Relaxed surfaces of TaFe2Sb3Co3 (Imm2)

Miller indices refer to the conventional cell with roughly a = 4.1 Å, b = 12.3 Å, c = 5.8 Å. A slab's termination, or an adsorbate's site, needn't be the most stable one. Unless it was free, the lattice is the bulk crystal's, which may come from another functional.

A (010) slab (6 Co, 4 Fe, 6 Sb and 2 Ta atoms, net moment 17.7 μB), relaxed in r2SCAN:
18
Lattice="4.1224 0 0 0 5.8441 0 0 0 25.393" pbc="T T F"
Sb 0 2.797 7.317
Co 2.061 4.373 7.634
Fe 0 5.765 7.688
Ta 2.061 2.963 9.534
Sb 2.061 0.043 9.629
Co 0 1.497 9.598
Fe 0 0.015 11.666
Sb 0 2.945 11.693
Co 2.061 4.4 11.667
Sb 2.061 0.023 13.7
Co 0 1.478 13.726
Fe 2.061 2.937 13.727
Sb 0 2.965 15.764
Co 2.061 4.419 15.795
Ta 0 0.041 15.859
Fe 2.061 2.843 17.705
Co 0 1.451 17.759
Sb 2.061 5.719 18.076

A (010) slab with O added as an adsorbate (12 Co, 8 Fe, 1 O, 12 Sb and 4 Ta atoms, net moment 35.4 μB), relaxed in r2SCAN with the first 18 atoms held:
37
Lattice="4.1224 5.8441 0 -4.1224 5.8441 0 0 0 25.393" pbc="T T F"
Sb 0 2.797 6.067
Sb 0 8.641 6.067
Co -2.061 4.373 6.384
Co 2.061 4.373 6.384
Fe 0 5.765 6.438
Fe 0 11.609 6.438
Co 0 1.497 8.348
Ta -2.061 2.963 8.284
Ta 2.061 2.963 8.284
Co 0 7.341 8.348
Sb -2.061 5.887 8.379
Sb 2.061 5.887 8.379
Fe 0 0.015 10.416
Sb 0 2.945 10.443
Co -2.061 4.4 10.417
Co 2.061 4.4 10.417
Fe 0 5.859 10.416
Sb 0 8.789 10.443
Co 0 1.445 12.436
Sb -2.04 5.862 12.453
Sb 2.04 5.862 12.453
Co 0 7.351 12.51
Fe -2.03 8.788 12.483
Fe 2.03 8.788 12.483
Sb 0 2.953 14.397
Ta -0.001 0.009 14.562
Co -2.047 4.44 14.58
Co 2.046 4.44 14.58
Sb 0 8.813 14.618
Ta -0.001 5.91 14.664
Co 0 1.483 16.496
Co -0.002 7.355 16.593
Fe -1.77 3.141 16.659
Fe 1.775 3.138 16.655
Sb -2.071 5.865 16.787
Sb 2.069 5.866 16.786
O 0.003 3.047 17.492

A (010) slab with O added as an adsorbate (12 Co, 8 Fe, 1 O, 12 Sb and 4 Ta atoms, net moment 37.1 μB), relaxed in r2SCAN with the first 18 atoms held:
37
Lattice="4.1224 5.8441 0 -4.1224 5.8441 0 0 0 25.393" pbc="T T F"
Sb 0 2.797 6.067
Sb 0 8.641 6.067
Co -2.061 4.373 6.384
Co 2.061 4.373 6.384
Fe 0 5.765 6.438
Fe 0 11.609 6.438
Co 0 1.497 8.348
Ta -2.061 2.963 8.284
Ta 2.061 2.963 8.284
Co 0 7.341 8.348
Sb -2.061 5.887 8.379
Sb 2.061 5.887 8.379
Fe 0 0.015 10.416
Sb 0 2.945 10.443
Co -2.061 4.4 10.417
Co 2.061 4.4 10.417
Fe 0 5.859 10.416
Sb 0 8.789 10.443
Sb 2.062 5.86 12.45
Co -0.008 1.478 12.488
Fe -2.06 2.949 12.469
Fe 2.061 2.929 12.478
Sb -2.06 5.872 12.452
Co 0.01 7.326 12.482
Sb -0.036 2.959 14.519
Co 2.068 4.387 14.516
Sb 0.045 8.813 14.514
Ta -0.01 0.055 14.618
Co -2.068 4.488 14.575
Ta 0.016 5.893 14.616
Fe -2.013 8.66 16.422
Fe -2.132 3.09 16.625
Co 0.048 7.338 16.561
Co -0.061 1.565 16.75
Sb 2.058 5.612 16.773
Sb -2.082 5.864 16.802
O -0.897 2.674 17.865

A (010) slab with O added as an adsorbate (12 Co, 8 Fe, 1 O, 12 Sb and 4 Ta atoms, net moment 30.3 μB), relaxed in r2SCAN with the first 18 atoms held:
37
Lattice="4.1224 5.8441 0 -4.1224 5.8441 0 0 0 25.393" pbc="T T F"
Sb 0 2.797 6.067
Sb 0 8.641 6.067
Co -2.061 4.373 6.384
Co 2.061 4.373 6.384
Fe 0 5.765 6.438
Fe 0 11.609 6.438
Co 0 1.497 8.348
Ta -2.061 2.963 8.284
Ta 2.061 2.963 8.284
Co 0 7.341 8.348
Sb -2.061 5.887 8.379
Sb 2.061 5.887 8.379
Fe 0 0.015 10.416
Sb 0 2.945 10.443
Co -2.061 4.4 10.417
Co 2.061 4.4 10.417
Fe 0 5.859 10.416
Sb 0 8.789 10.443
Fe 2.061 2.927 12.411
Sb -2.061 5.863 12.389
Sb 2.061 5.86 12.447
Fe -2.061 2.963 12.492
Co -0.013 1.521 12.556
Co 0.013 7.365 12.556
Co 2.061 4.253 14.441
Co -2.061 4.707 14.62
Fe -2.061 7.461 14.565
Sb -0.176 2.995 14.653
Ta 0.132 5.89 14.68
Ta 3.991 5.89 14.68
Sb 0.176 8.84 14.653
Co -0.537 1.379 16.721
Fe -2.061 3.575 16.685
Co 0.537 7.223 16.721
Sb 2.061 5.081 16.836
Sb -2.061 6.223 16.901
O 2.061 7.918 17.678

A (010) slab (12 Co, 8 Fe, 12 Sb and 4 Ta atoms, net moment 35.3 μB), relaxed in r2SCAN with the first 18 atoms held:
36
Lattice="4.1224 5.8441 0 -4.1224 5.8441 0 0 0 25.393" pbc="T T F"
Sb 0 2.797 6.067
Sb 0 8.641 6.067
Co -2.061 4.373 6.384
Co 2.061 4.373 6.384
Fe 0 5.765 6.438
Fe 0 11.609 6.438
Co 0 1.497 8.348
Ta -2.061 2.963 8.284
Ta 2.061 2.963 8.284
Co 0 7.341 8.348
Sb -2.061 5.887 8.379
Sb 2.061 5.887 8.379
Fe 0 0.015 10.416
Sb 0 2.945 10.443
Co -2.061 4.4 10.417
Co 2.061 4.4 10.417
Fe 0 5.859 10.416
Sb 0 8.789 10.443
Co 0 1.478 12.477
Fe -2.061 2.938 12.477
Fe 2.061 2.938 12.477
Sb -2.061 5.866 12.451
Sb 2.061 5.866 12.451
Co 0 7.322 12.477
Sb 0 2.965 14.514
Co -2.061 4.418 14.546
Co 2.061 4.419 14.546
Sb 0 8.809 14.514
Ta 0 0.043 14.611
Ta 0 5.886 14.61
Co 0 1.452 16.51
Co 0 7.295 16.507
Fe -2.061 8.687 16.457
Fe 2.061 8.687 16.457
Sb -2.061 5.718 16.828
Sb 2.061 5.719 16.828
